Relaxed structures from a DFT study of SiHOCH(CH2N(CH3)2)(CH3) adsorbed on Si-terminated NiSi2(111)

They can include metastable forms and reference structures, such as a clean host or a free molecule. Learned potentials proposed many of the starting structures, and made any amorphous part.

A slab (C5H13NNi36OSi73), relaxed in rev-vdW-DF2 with the first 54 atoms held:
129
Lattice="11.5344 0 0 -5.7672 9.9891 0 0 0 30" pbc="T T F"
Si 0 2.22 6
Si 3.845 2.22 6
Si 7.69 2.22 6
Si -1.922 5.55 6
Si 1.922 5.55 6
Si 5.767 5.55 6
Si -3.845 8.879 6
Si 0 8.879 6
Si 3.845 8.879 6
Ni 1.922 1.11 6.785
Ni 5.767 1.11 6.785
Ni 9.612 1.11 6.785
Ni 0 4.44 6.785
Ni 3.845 4.44 6.785
Ni 7.69 4.44 6.785
Ni -1.922 7.769 6.785
Ni 1.922 7.769 6.785
Ni 5.767 7.769 6.785
Si 0 0 7.57
Si 3.845 0 7.57
Si 7.69 0 7.57
Si -1.922 3.33 7.57
Si 1.922 3.33 7.57
Si 5.767 3.33 7.57
Si -3.845 6.659 7.57
Si 0 6.659 7.57
Si 3.845 6.659 7.57
Si 1.922 1.11 9.139
Si 5.767 1.11 9.139
Si 9.612 1.11 9.139
Si 0 4.44 9.139
Si 3.845 4.44 9.139
Si 7.69 4.44 9.139
Si -1.922 7.769 9.139
Si 1.922 7.769 9.139
Si 5.767 7.769 9.139
Ni 0 0 9.924
Ni 3.845 0 9.924
Ni 7.69 0 9.924
Ni -1.922 3.33 9.924
Ni 1.922 3.33 9.924
Ni 5.767 3.33 9.924
Ni -3.845 6.659 9.924
Ni 0 6.659 9.924
Ni 3.845 6.659 9.924
Si 0 2.22 10.709
Si 3.845 2.22 10.709
Si 7.69 2.22 10.709
Si -1.922 5.55 10.709
Si 1.922 5.55 10.709
Si 5.767 5.55 10.709
Si -3.845 8.879 10.709
Si 0 8.879 10.709
Si 3.845 8.879 10.709
Si -1.893 3.307 12.274
Si 1.951 3.313 12.272
Si 5.801 3.311 12.274
Si -3.812 6.637 12.272
Si 0.025 6.637 12.276
Si 3.881 6.646 12.272
Si -5.734 9.965 12.265
Si -1.89 9.964 12.27
Si 1.953 9.975 12.283
Ni 0.033 2.189 13.053
Ni 3.876 2.196 13.051
Ni 7.724 2.212 13.086
Ni -1.897 5.52 13.078
Ni 1.959 5.542 13.057
Ni 5.806 5.53 13.071
Ni -3.812 8.854 13.055
Ni 0.031 8.851 13.058
Ni 3.881 8.86 13.064
Si 1.961 1.077 13.838
Si 5.801 1.078 13.847
Si 0.043 4.414 13.821
Si 3.874 4.417 13.83
Si 9.646 1.084 13.861
Si 7.72 4.422 13.882
Si -1.89 7.745 13.852
Si 1.958 7.759 13.868
Si 5.801 7.753 13.854
Si 0.092 2.151 15.417
Si 3.892 2.176 15.415
Si 1.955 5.541 15.433
Si 5.82 5.534 15.442
Si -3.798 8.855 15.428
Si 7.763 2.2 15.476
Si -1.877 5.501 15.457
Si 0.026 8.826 15.45
Si 3.904 8.848 15.454
Ni 0.061 4.391 16.108
Ni 3.878 4.416 16.129
Ni 2.001 1.068 16.156
Ni 5.832 1.063 16.153
Ni 9.673 1.065 16.173
Ni -1.897 7.715 16.156
Ni 5.817 7.742 16.167
Ni 1.966 7.769 16.182
Ni 7.71 4.413 16.254
Si 5.748 3.287 16.819
Si -1.782 3.239 16.926
Si 1.96 3.299 16.873
Si 0.046 6.615 16.924
Si 3.882 6.627 16.866
Si -1.866 9.94 16.878
Si -5.702 9.963 16.917
Si -3.828 6.657 16.964
Si 1.984 9.984 16.975
Si 8.456 4.441 18.45
H 6.456 2.293 18.838
H -2.251 5.49 19.117
H 2.862 8.039 19.088
H 0.557 8.458 19.146
H 9.027 1.664 19.239
H 4.048 9.378 19.156
N 2.013 9.978 19.155
H 5.665 0.118 19.29
C 3.081 9.017 19.534
C 0.71 9.444 19.611
O 7.72 3.682 19.737
C 8.137 1.305 19.782
C 7.064 2.409 19.76
H 3.121 8.926 20.632
H 0.706 9.334 20.708
H 8.437 1.108 20.828
H 5.43 3.264 20.864
C 6.142 2.433 20.969
H 5.571 1.503 21.073
H 6.731 2.592 21.884

A slab (C5H13NNi36OSi73), relaxed in rev-vdW-DF2 with the first 54 atoms held:
129
Lattice="11.5344 0 0 -5.7672 9.9891 0 0 0 30" pbc="T T F"
Si 0 2.22 6
Si 3.845 2.22 6
Si 7.69 2.22 6
Si -1.922 5.55 6
Si 1.922 5.55 6
Si 5.767 5.55 6
Si -3.845 8.879 6
Si 0 8.879 6
Si 3.845 8.879 6
Ni 1.922 1.11 6.785
Ni 5.767 1.11 6.785
Ni 9.612 1.11 6.785
Ni 0 4.44 6.785
Ni 3.845 4.44 6.785
Ni 7.69 4.44 6.785
Ni -1.922 7.769 6.785
Ni 1.922 7.769 6.785
Ni 5.767 7.769 6.785
Si 0 0 7.57
Si 3.845 0 7.57
Si 7.69 0 7.57
Si -1.922 3.33 7.57
Si 1.922 3.33 7.57
Si 5.767 3.33 7.57
Si -3.845 6.659 7.57
Si 0 6.659 7.57
Si 3.845 6.659 7.57
Si 1.922 1.11 9.139
Si 5.767 1.11 9.139
Si 9.612 1.11 9.139
Si 0 4.44 9.139
Si 3.845 4.44 9.139
Si 7.69 4.44 9.139
Si -1.922 7.769 9.139
Si 1.922 7.769 9.139
Si 5.767 7.769 9.139
Ni 0 0 9.924
Ni 3.845 0 9.924
Ni 7.69 0 9.924
Ni -1.922 3.33 9.924
Ni 1.922 3.33 9.924
Ni 5.767 3.33 9.924
Ni -3.845 6.659 9.924
Ni 0 6.659 9.924
Ni 3.845 6.659 9.924
Si 0 2.22 10.709
Si 3.845 2.22 10.709
Si 7.69 2.22 10.709
Si -1.922 5.55 10.709
Si 1.922 5.55 10.709
Si 5.767 5.55 10.709
Si -3.845 8.879 10.709
Si 0 8.879 10.709
Si 3.845 8.879 10.709
Si -1.882 3.307 12.273
Si 1.955 3.311 12.273
Si 5.791 3.307 12.271
Si -3.807 6.645 12.278
Si 0.047 6.639 12.277
Si 3.865 6.647 12.279
Si -5.737 9.977 12.275
Si -1.88 9.97 12.278
Si 1.95 9.96 12.272
Ni 7.72 2.181 13.043
Ni 5.784 5.535 13.046
Ni -3.807 8.867 13.044
Ni 0.037 2.206 13.063
Ni 3.879 2.203 13.062
Ni -1.865 5.533 13.058
Ni 1.96 5.521 13.088
Ni 0.043 8.848 13.082
Ni 3.872 8.871 13.067
Si 7.725 4.416 13.71
Si 1.96 1.092 13.849
Si 5.8 7.76 13.836
Si 5.804 1.082 13.851
Si 9.649 1.099 13.857
Si 0.046 4.414 13.879
Si 3.881 4.414 13.883
Si 1.97 7.74 13.895
Si -1.886 7.751 13.861
Si 0.079 2.181 15.449
Si 3.887 2.185 15.442
Si 7.746 2.187 15.415
Si -1.81 5.507 15.442
Si 5.802 5.513 15.426
Si -3.787 8.89 15.413
Si 1.975 5.502 15.489
Si 0.078 8.841 15.473
Si 3.89 8.889 15.461
Ni 7.757 4.448 15.953
Ni 5.82 7.758 16.133
Ni 1.989 1.077 16.166
Ni 5.826 1.083 16.155
Ni 9.666 1.117 16.168
Ni 0.059 4.39 16.209
Ni 3.926 4.412 16.214
Ni -1.876 7.733 16.175
Ni 2.01 7.719 16.213
Si -3.82 6.627 16.778
Si 1.993 3.289 16.93
Si 0.052 6.629 16.94
Si -5.711 9.97 16.901
Si -1.86 9.955 16.893
Si 1.984 9.97 16.941
Si -1.891 3.325 17.001
Si 5.849 3.28 16.962
Si 3.96 6.633 16.963
Si 7.685 4.086 18.278
O 7.45 5.899 18.488
H 6.499 7.61 19.037
H 1.979 6.315 19.144
N 4.073 6.623 19.134
H 2.958 4.823 19.232
H 4.768 8.637 19.223
H 5.291 4.92 19.254
H 3.006 8.434 19.276
C 6.637 6.617 19.495
C 2.879 5.861 19.581
C 3.958 8.015 19.628
H 7.702 3.728 19.741
C 5.276 5.933 19.696
H -3.106 7.177 20.553
H 2.814 5.887 20.683
H 3.985 8.025 20.731
H 5.094 5.813 20.78
C 7.447 6.733 20.772
H 7.598 5.749 21.239
H 6.921 7.382 21.488

A slab (C5H13NNi36OSi73), relaxed in rev-vdW-DF2 with the first 54 atoms held:
129
Lattice="11.5344 0 0 -5.7672 9.9891 0 0 0 30" pbc="T T F"
Si 0 2.22 6
Si 3.845 2.22 6
Si 7.69 2.22 6
Si -1.922 5.55 6
Si 1.922 5.55 6
Si 5.767 5.55 6
Si -3.845 8.879 6
Si 0 8.879 6
Si 3.845 8.879 6
Ni 1.922 1.11 6.785
Ni 5.767 1.11 6.785
Ni 9.612 1.11 6.785
Ni 0 4.44 6.785
Ni 3.845 4.44 6.785
Ni 7.69 4.44 6.785
Ni -1.922 7.769 6.785
Ni 1.922 7.769 6.785
Ni 5.767 7.769 6.785
Si 0 0 7.57
Si 3.845 0 7.57
Si 7.69 0 7.57
Si -1.922 3.33 7.57
Si 1.922 3.33 7.57
Si 5.767 3.33 7.57
Si -3.845 6.659 7.57
Si 0 6.659 7.57
Si 3.845 6.659 7.57
Si 1.922 1.11 9.139
Si 5.767 1.11 9.139
Si 9.612 1.11 9.139
Si 0 4.44 9.139
Si 3.845 4.44 9.139
Si 7.69 4.44 9.139
Si -1.922 7.769 9.139
Si 1.922 7.769 9.139
Si 5.767 7.769 9.139
Ni 0 0 9.924
Ni 3.845 0 9.924
Ni 7.69 0 9.924
Ni -1.922 3.33 9.924
Ni 1.922 3.33 9.924
Ni 5.767 3.33 9.924
Ni -3.845 6.659 9.924
Ni 0 6.659 9.924
Ni 3.845 6.659 9.924
Si 0 2.22 10.709
Si 3.845 2.22 10.709
Si 7.69 2.22 10.709
Si -1.922 5.55 10.709
Si 1.922 5.55 10.709
Si 5.767 5.55 10.709
Si -3.845 8.879 10.709
Si 0 8.879 10.709
Si 3.845 8.879 10.709
Si -1.884 3.309 12.279
Si 1.955 3.305 12.281
Si 5.795 3.301 12.273
Si -3.807 6.65 12.279
Si 0.034 6.641 12.273
Si 3.874 6.637 12.272
Si -5.735 9.982 12.273
Si -1.888 9.978 12.27
Si 1.951 9.977 12.264
Ni 5.807 5.519 13.038
Ni 3.869 8.868 13.039
Ni 0.037 2.196 13.089
Ni 3.88 2.189 13.087
Ni 7.723 2.198 13.069
Ni -1.885 5.53 13.064
Ni 1.956 5.528 13.058
Ni -3.807 8.885 13.074
Ni 0.038 8.87 13.051
Si 3.884 4.418 13.848
Si 7.73 4.418 13.844
Si 1.953 7.747 13.833
Si 5.799 7.744 13.783
Si -1.878 7.757 13.831
Si 1.963 1.111 13.915
Si 5.804 1.09 13.871
Si 9.647 1.092 13.854
Si 0.043 4.422 13.878
Si 7.745 2.191 15.449
Si -1.86 5.536 15.447
Si 1.976 5.521 15.447
Si 5.835 5.517 15.409
Si 3.854 8.842 15.392
Si -3.784 8.883 15.438
Si 0.076 8.856 15.423
Si 0.047 2.184 15.488
Si 3.913 2.175 15.49
Ni 5.815 7.743 16.049
Ni 3.908 4.411 16.148
Ni 7.756 4.414 16.148
Ni 1.97 7.728 16.145
Ni -1.862 7.777 16.12
Ni 5.836 1.079 16.186
Ni 9.65 1.073 16.163
Ni 0.066 4.412 16.2
Ni 1.986 1.141 16.283
Si 3.933 6.656 16.816
Si -1.875 3.305 16.902
Si 5.839 3.316 16.878
Si -3.795 6.649 16.894
Si 0.03 6.657 16.874
Si 1.979 9.946 16.911
Si 5.735 9.904 16.89
Si 1.999 3.399 17.039
Si -1.807 9.967 17.026
Si 1.814 0.075 18.364
H 0.059 1.99 18.599
H -3.735 8.642 18.792
H 3.208 5.607 19.027
H 1.422 5.752 19.037
H 4.271 3.63 19.208
N 2.169 3.771 19.227
H 3.442 2.075 19.51
C 2.282 5.229 19.477
C 0.434 1.946 19.642
O 1.471 0.958 19.738
C 3.427 3.147 19.718
H 0.167 4.045 19.791
C 0.968 3.317 19.994
H 10.414 0.579 20.228
C -0.727 1.556 20.542
H 9.993 2.292 20.464
H 2.309 5.412 20.565
H 3.513 3.307 20.806
H 1.221 3.37 21.07
H -0.399 1.487 21.59

A slab (C5H13NNi36OSi73), relaxed in rev-vdW-DF2 with the first 54 atoms held:
129
Lattice="11.5344 0 0 -5.7672 9.9891 0 0 0 30" pbc="T T F"
Si 0 2.22 6
Si 3.845 2.22 6
Si 7.69 2.22 6
Si -1.922 5.55 6
Si 1.922 5.55 6
Si 5.767 5.55 6
Si -3.845 8.879 6
Si 0 8.879 6
Si 3.845 8.879 6
Ni 1.922 1.11 6.785
Ni 5.767 1.11 6.785
Ni 9.612 1.11 6.785
Ni 0 4.44 6.785
Ni 3.845 4.44 6.785
Ni 7.69 4.44 6.785
Ni -1.922 7.769 6.785
Ni 1.922 7.769 6.785
Ni 5.767 7.769 6.785
Si 0 0 7.57
Si 3.845 0 7.57
Si 7.69 0 7.57
Si -1.922 3.33 7.57
Si 1.922 3.33 7.57
Si 5.767 3.33 7.57
Si -3.845 6.659 7.57
Si 0 6.659 7.57
Si 3.845 6.659 7.57
Si 1.922 1.11 9.139
Si 5.767 1.11 9.139
Si 9.612 1.11 9.139
Si 0 4.44 9.139
Si 3.845 4.44 9.139
Si 7.69 4.44 9.139
Si -1.922 7.769 9.139
Si 1.922 7.769 9.139
Si 5.767 7.769 9.139
Ni 0 0 9.924
Ni 3.845 0 9.924
Ni 7.69 0 9.924
Ni -1.922 3.33 9.924
Ni 1.922 3.33 9.924
Ni 5.767 3.33 9.924
Ni -3.845 6.659 9.924
Ni 0 6.659 9.924
Ni 3.845 6.659 9.924
Si 0 2.22 10.709
Si 3.845 2.22 10.709
Si 7.69 2.22 10.709
Si -1.922 5.55 10.709
Si 1.922 5.55 10.709
Si 5.767 5.55 10.709
Si -3.845 8.879 10.709
Si 0 8.879 10.709
Si 3.845 8.879 10.709
Si -1.89 3.305 12.266
Si 1.954 3.31 12.273
Si 5.8 3.306 12.281
Si -3.816 6.633 12.272
Si 0.03 6.645 12.274
Si 3.878 6.642 12.275
Si -5.738 9.973 12.272
Si -1.893 9.973 12.272
Si 1.963 9.977 12.271
Ni 0.032 2.198 13.057
Ni 3.873 2.192 13.068
Ni 7.731 2.198 13.074
Ni -1.892 5.517 13.053
Ni 1.955 5.533 13.057
Ni 5.8 5.525 13.071
Ni -3.814 8.855 13.053
Ni 0.041 8.878 13.053
Ni 3.883 8.865 13.074
Si 0.037 4.41 13.845
Si -1.876 7.746 13.804
Si 5.801 7.744 13.827
Si 1.952 7.754 13.843
Si 1.951 1.084 13.853
Si 5.803 1.101 13.879
Si 9.649 1.091 13.875
Si 3.874 4.408 13.857
Si 7.721 4.41 13.871
Si 0.042 2.211 15.437
Si -1.844 5.484 15.418
Si 1.977 5.518 15.428
Si -3.788 8.845 15.415
Si 0.053 8.878 15.43
Si 3.864 2.167 15.464
Si 7.758 2.182 15.469
Si 5.833 5.508 15.461
Si 3.909 8.867 15.459
Ni -1.851 7.726 16.083
Ni 5.818 7.722 16.139
Ni 1.97 7.76 16.146
Ni 1.931 1.052 16.158
Ni 5.813 1.112 16.195
Ni 9.672 1.082 16.196
Ni 0.071 4.417 16.161
Ni 3.9 4.39 16.168
Ni 7.745 4.393 16.188
Si -1.859 3.305 16.928
Si 1.963 3.275 16.891
Si -3.731 6.608 16.871
Si 0.042 6.643 16.859
Si 3.847 6.609 16.856
Si -1.891 9.934 16.895
Si 1.958 9.97 16.912
Si 5.812 3.331 16.992
Si 5.774 9.953 17.011
Si 6.502 7.987 18.37
H 4.889 1.383 19.075
H 3.655 2.68 19.082
H 4.394 5.026 19.126
H 7.098 5.528 19.134
H -3.92 8.735 19.051
N 5.664 3.352 19.173
H 7.18 1.896 19.252
H 7.766 3.566 19.437
C 4.617 2.355 19.505
O 5.697 7.026 19.483
C 6.96 2.873 19.707
C 5.221 4.664 19.758
C 6.292 5.763 19.857
H 4.527 2.267 20.601
H 6.9 2.76 20.803
H 4.811 4.452 20.763
C 6.885 5.909 21.25
H 7.655 6.692 21.254
H 7.345 4.97 21.591
H 6.095 6.191 21.963

A slab (C5H13NNi36OSi73), relaxed in rev-vdW-DF2 with the first 54 atoms held:
129
Lattice="11.5344 0 0 -5.7672 9.9891 0 0 0 30" pbc="T T F"
Si 0 2.22 6
Si 3.845 2.22 6
Si 7.69 2.22 6
Si -1.922 5.55 6
Si 1.922 5.55 6
Si 5.767 5.55 6
Si -3.845 8.879 6
Si 0 8.879 6
Si 3.845 8.879 6
Ni 1.922 1.11 6.785
Ni 5.767 1.11 6.785
Ni 9.612 1.11 6.785
Ni 0 4.44 6.785
Ni 3.845 4.44 6.785
Ni 7.69 4.44 6.785
Ni -1.922 7.769 6.785
Ni 1.922 7.769 6.785
Ni 5.767 7.769 6.785
Si 0 0 7.57
Si 3.845 0 7.57
Si 7.69 0 7.57
Si -1.922 3.33 7.57
Si 1.922 3.33 7.57
Si 5.767 3.33 7.57
Si -3.845 6.659 7.57
Si 0 6.659 7.57
Si 3.845 6.659 7.57
Si 1.922 1.11 9.139
Si 5.767 1.11 9.139
Si 9.612 1.11 9.139
Si 0 4.44 9.139
Si 3.845 4.44 9.139
Si 7.69 4.44 9.139
Si -1.922 7.769 9.139
Si 1.922 7.769 9.139
Si 5.767 7.769 9.139
Ni 0 0 9.924
Ni 3.845 0 9.924
Ni 7.69 0 9.924
Ni -1.922 3.33 9.924
Ni 1.922 3.33 9.924
Ni 5.767 3.33 9.924
Ni -3.845 6.659 9.924
Ni 0 6.659 9.924
Ni 3.845 6.659 9.924
Si 0 2.22 10.709
Si 3.845 2.22 10.709
Si 7.69 2.22 10.709
Si -1.922 5.55 10.709
Si 1.922 5.55 10.709
Si 5.767 5.55 10.709
Si -3.845 8.879 10.709
Si 0 8.879 10.709
Si 3.845 8.879 10.709
Si -1.877 3.315 12.28
Si 1.94 3.305 12.276
Si 5.795 3.315 12.278
Si -3.808 6.645 12.274
Si 0.039 6.63 12.273
Si 3.869 6.64 12.277
Si -5.734 9.969 12.272
Si -1.898 9.968 12.274
Si 1.964 9.967 12.271
Ni 7.742 2.203 13.048
Ni 5.799 5.537 13.042
Ni 0.039 8.844 13.042
Ni 0.03 2.187 13.089
Ni 3.857 2.204 13.056
Ni -1.877 5.539 13.064
Ni 1.953 5.514 13.085
Ni -3.809 8.863 13.063
Ni 3.881 8.863 13.063
Si 5.802 1.089 13.719
Si 7.733 4.429 13.836
Si 1.961 7.741 13.843
Si 5.805 7.751 13.848
Si 1.953 1.086 13.881
Si 9.649 1.083 13.887
Si 0.029 4.406 13.895
Si 3.888 4.42 13.871
Si -1.88 7.754 13.853
Si 3.853 2.177 15.445
Si 7.769 2.187 15.43
Si 5.818 5.554 15.412
Si -3.814 8.841 15.444
Si 3.914 8.844 15.443
Si 0.061 8.851 15.411
Si 0.054 2.167 15.491
Si 1.959 5.501 15.475
Si -1.854 5.557 15.454
Ni 5.82 1.128 15.964
Ni 7.752 4.433 16.132
Ni 1.979 7.734 16.143
Ni 1.976 1.059 16.209
Ni 9.639 1.079 16.22
Ni 0.022 4.381 16.214
Ni 3.919 4.396 16.191
Ni 5.813 7.734 16.165
Ni -1.858 7.779 16.16
Si 5.877 3.303 16.827
Si 1.984 3.296 16.936
Si 0.051 6.637 16.931
Si 3.893 6.623 16.894
Si -3.783 6.651 16.878
Si -5.727 9.947 16.936
Si 9.589 3.3 16.968
Si 1.953 9.926 16.962
Si -1.844 9.981 16.992
Si 5.877 0.712 18.275
O 6.141 2.494 18.547
H 0.018 3.099 19.106
N 9.448 3.334 19.146
H 6.678 5.098 19.093
H -2.791 5.341 19.148
H -1.027 5.151 19.233
H -0.9 1.573 19.265
H 8.37 1.565 19.424
C -0.851 2.624 19.582
C -1.985 4.745 19.587
H 5.831 0.333 19.737
C 6.825 3.018 19.74
C 8.308 2.603 19.796
C 6.407 4.461 19.947
H 5.315 4.503 20.065
H 6.392 2.415 20.558
H -0.754 2.684 20.68
H -2.023 4.799 20.689
H 8.556 2.572 20.875
H 6.873 4.869 20.855
